Relaxed surfaces of PbTe3Ag2 (P-3m1)

Miller indices refer to the conventional cell with roughly a = 4.3 Å, c = 10.5 Å. A slab's termination, or an adsorbate's site, needn't be the most stable one. Unless it was free, the lattice is the bulk crystal's, which may come from another functional.

A (10-12) slab with O added as an adsorbate (12 Ag, 1 O, 6 Pb and 18 Te atoms), relaxed in RPBE with the first 20 atoms held:
37
Lattice="8.7584 0 0 0 12.9991 0 0 0 22.766" pbc="T T F"
Te 4.378 2.328 6.182
Te 8.757 2.328 6.182
Te 4.377 12.537 6.298
Te 8.756 12.537 6.298
Ag 2.189 3.891 7.172
Ag 6.568 3.891 7.172
Pb 0 8.811 7.215
Pb 4.379 8.811 7.215
Te 4.378 5.785 7.717
Te 8.757 5.785 7.717
Ag 2.188 12.366 8.146
Ag 6.568 12.366 8.146
Ag 0 2.672 9.04
Ag 4.379 2.672 9.04
Te 2.19 9.488 9.267
Te 6.569 9.488 9.267
Pb 2.19 6.36 10.133
Pb 6.569 6.36 10.133
Te 0 12.86 10.133
Te 4.379 12.86 10.133
Te 6.61 3.275 11.247
Te 2.134 3.278 11.251
Ag 4.379 10.162 11.319
Ag 8.745 10.434 11.612
Ag 2.36 0.416 12.111
Ag 6.4 0.411 12.111
Te 8.757 7.247 12.394
Te 4.378 7.052 12.562
Pb 4.374 4.046 13.197
Ag 2.14 8.879 13.297
Ag 6.615 8.876 13.3
Pb 8.75 4.019 13.436
Te 0 0.314 13.649
Te 4.38 0.156 14.121
Te 4.378 10.365 14.184
Te 8.757 10.412 14.451
O -0.001 2.036 14.579

A (10-12) slab (12 Ag, 6 Pb and 18 Te atoms), relaxed in RPBE with the first 20 atoms held:
36
Lattice="8.7584 0 0 0 12.9991 0 0 0 22.766" pbc="T T F"
Te 4.378 2.328 6.182
Te 8.757 2.328 6.182
Te 4.377 12.537 6.298
Te 8.756 12.537 6.298
Ag 2.189 3.891 7.172
Ag 6.568 3.891 7.172
Pb 0 8.811 7.215
Pb 4.379 8.811 7.215
Te 4.378 5.785 7.717
Te 8.757 5.785 7.717
Ag 2.188 12.366 8.146
Ag 6.568 12.366 8.146
Ag 0 2.672 9.04
Ag 4.379 2.672 9.04
Te 2.19 9.488 9.267
Te 6.569 9.488 9.267
Pb 2.19 6.36 10.133
Pb 6.569 6.36 10.133
Te 0 12.86 10.133
Te 4.379 12.86 10.133
Te 2.19 3.238 11.13
Te 6.569 3.237 11.139
Ag 0.011 10.205 11.313
Ag 4.366 10.201 11.314
Ag 2.189 0.385 12.168
Ag 6.569 0.383 12.16
Te 4.381 6.992 12.534
Te 8.755 6.988 12.537
Pb 0.003 3.993 13.148
Pb 4.376 3.996 13.148
Ag 2.188 8.873 13.107
Ag 6.569 8.885 13.11
Te 4.383 0.2 14.016
Te 8.754 0.2 14.016
Te 0.001 10.409 14.153
Te 4.377 10.409 14.155
